Relaxed surfaces of LiAsTeO6 (P312)

Miller indices refer to the conventional cell with roughly a = 5.0 Å, c = 4.7 Å. A slab's termination, or an adsorbate's site, needn't be the most stable one. Unless it was free, the lattice is the bulk crystal's, which may come from another functional.

A (0001) slab (6 As, 6 Li, 36 O and 6 Te atoms), relaxed in r2SCAN:
54
Lattice="4.9565 0 0 0 8.585 0 0 0 28.4514" pbc="T T F"
Li 4.951 0.001 7.833
O 1.478 2.683 8.445
O 4.338 4.222 8.447
O 1.58 5.97 8.429
O 3.975 7.036 8.446
O 1.826 8.542 8.445
O 4.07 1.599 8.459
Te 2.459 1.449 9.519
As 0.003 2.874 9.494
Te 4.954 5.706 9.48
As 2.453 7.143 9.503
O 3.435 2.755 10.54
O 3.327 5.89 10.521
O 0.932 7.043 10.543
O 3.121 8.524 10.53
O 0.84 1.596 10.562
O 0.67 4.239 10.55
Li 2.461 4.31 11.843
Li 0.012 8.574 11.889
O 4.094 1.604 13.186
O 1.518 2.741 13.186
O 4.302 4.233 13.183
O 1.617 5.899 13.18
O 3.995 7.034 13.18
O 1.822 8.528 13.183
Te 2.478 1.429 14.228
As 0 2.86 14.226
Te 0 5.722 14.223
As 2.478 7.153 14.225
O 0.862 1.606 15.272
O 3.44 2.741 15.272
O 0.657 4.235 15.269
O 3.34 5.897 15.266
O 0.96 7.034 15.266
O 3.133 8.525 15.268
Li 0.018 0.017 16.609
Li 2.466 4.281 16.563
O 4.107 1.598 17.931
O 1.546 2.75 17.908
O 4.314 4.232 17.921
O 1.638 5.888 17.89
O 4 7.047 17.911
O 1.808 8.532 17.901
As 0.025 2.85 18.949
Te 0.019 5.741 18.933
Te 2.481 1.413 18.972
As 2.476 7.167 18.957
O 0.898 1.677 20.022
O 3.46 2.744 20.006
O 0.652 4.249 20.006
O 3.365 5.892 19.992
O 1 6.976 20.006
O 3.096 8.514 20.004
Li 2.483 4.294 20.618

A (10-11) slab (4 As, 4 Li, 24 O and 4 Te atoms), relaxed in r2SCAN with the first 15 atoms held:
36
Lattice="4.9565 0 0 2.4783 6.3877 0 0 0 26.0394" pbc="T T F"
O 3.134 5.989 10.605
As 2.478 4.293 10.922
O 1.617 2.678 11.15
Li 2.478 0.619 11.451
O 5.917 4.986 11.71
Te 4.957 3.332 11.981
O 4.301 1.56 12.382
O 3.34 4.222 12.552
O 1.518 0.557 13.488
O 5.613 3.104 13.784
As 4.957 1.409 14.1
O 6.573 6.181 14.329
Li 2.478 4.122 14.63
O 3.439 2.101 14.889
Te 2.478 0.447 15.16
O 6.324 6.34 7.237
O 2.865 2.39 7.284
O 3.999 5.75 7.832
As 2.44 0.954 7.953
Li 4.484 3.182 8.186
O 0.799 1.544 8.647
Te 7.356 6.226 8.803
O 1.848 4.424 9.223
O 3.263 0.698 9.543
O 3.989 3.424 10.324
O 4.336 5.074 15.645
O 0.859 1.327 15.749
O 1.613 4.063 16.667
O 3.154 0.28 16.978
As 5.052 4.948 17.341
Li 4.804 1.325 17.505
O 4.235 3.315 17.552
O 3.543 5.574 18.222
Te 2.549 3.923 18.335
O 5.955 4.934 18.901
O 2.313 2.46 19.32

A (11-20) slab (5 As, 5 Li, 30 O and 5 Te atoms), relaxed in r2SCAN:
45
Lattice="4.7305 0 0 0 8.585 0 0 0 26.0943" pbc="T T F"
O 1.797 2.455 6.812
O 1.848 5.977 6.761
Li 2.477 4.167 7.256
O 1.008 0.02 7.477
As 2.042 1.431 8.063
Te 2.086 7.16 8.092
O 3.259 0.094 8.384
O 3.275 2.64 8.905
O 3.301 5.954 9.031
O 1.182 1.565 9.643
O 1.197 7.003 9.77
O 1.32 4.378 9.915
Te 2.355 2.881 10.544
As 2.353 5.735 10.57
Li 0.03 0.03 10.747
O 3.413 4.369 11.209
O 3.381 7.019 11.416
O 3.383 1.55 11.509
O 1.319 5.858 12.104
O 1.324 2.705 12.184
O 1.312 0.079 12.412
As 2.365 1.463 13.047
Li 0 4.314 13.047
Te 2.365 7.171 13.047
O 3.418 0.079 13.683
O 3.407 2.705 13.91
O 3.411 5.858 13.99
O 1.347 1.55 14.586
O 1.349 7.019 14.678
O 1.318 4.369 14.885
Li 4.7 0.03 15.347
As 2.378 5.735 15.524
Te 2.375 2.881 15.55
O 3.41 4.378 16.179
O 3.534 7.003 16.325
O 3.549 1.565 16.452
O 1.43 5.954 17.063
O 1.456 2.64 17.19
O 1.472 0.094 17.711
As 2.688 1.431 18.031
Te 2.645 7.16 18.003
O 3.723 0.02 18.618
Li 2.253 4.167 18.838
O 2.934 2.455 19.282
O 2.882 5.977 19.334

A (11-22) slab (6 As, 6 Li, 36 O and 6 Te atoms), relaxed in r2SCAN with the first 18 atoms held:
54
Lattice="6.8516 0 0 0 8.585 0 0 0 23.4181" pbc="T T F"
O 1.912 8.528 10.552
O 1.763 5.899 10.694
O 1.691 2.743 10.762
Li 6.532 0 10.854
Te 3.106 1.431 10.854
O 4.521 2.743 10.945
As 3.106 7.154 10.854
O 4.449 5.899 11.013
O 4.301 8.528 11.155
O 0.119 4.235 12.263
O 6.822 1.607 12.405
O 6.75 7.035 12.473
As 1.313 2.862 12.565
Li 4.739 4.292 12.565
Te 1.313 5.723 12.565
O 2.657 1.607 12.724
O 2.728 7.035 12.656
O 2.508 4.235 12.866
O 5.904 8.521 6.799
O 1.252 2.597 6.955
O 1.174 6.127 7.004
O 5.365 6.06 7.296
O 5.303 2.599 7.351
Te 0 1.466 7.564
Li 1.798 4.398 7.646
As 0.006 7.127 7.565
O 1.183 8.575 7.908
Li 3.103 8.557 7.891
O 3.714 4.239 8.712
O 3.554 1.596 8.972
O 3.491 7.041 9.049
As 4.891 2.862 9.123
Te 4.907 5.725 9.123
O 6.36 7.061 9.294
O 6.265 1.578 9.37
O 6.078 4.223 9.402
O 5.006 5.87 14.048
O 5.194 8.516 14.016
O 4.911 2.769 14.124
Te 6.364 1.433 14.295
As 6.38 7.155 14.295
O 0.928 2.748 14.369
O 0.865 5.889 14.446
O 0.706 8.531 14.706
Li 1.316 4.265 15.527
O 3.237 4.282 15.51
Li 2.621 0.105 15.772
As 4.413 2.834 15.853
Te 4.42 5.759 15.854
O 5.906 1.768 16.122
O 5.968 6.892 16.067
O 3.246 1.834 16.415
O 3.167 6.89 16.463
O 5.367 4.228 16.619
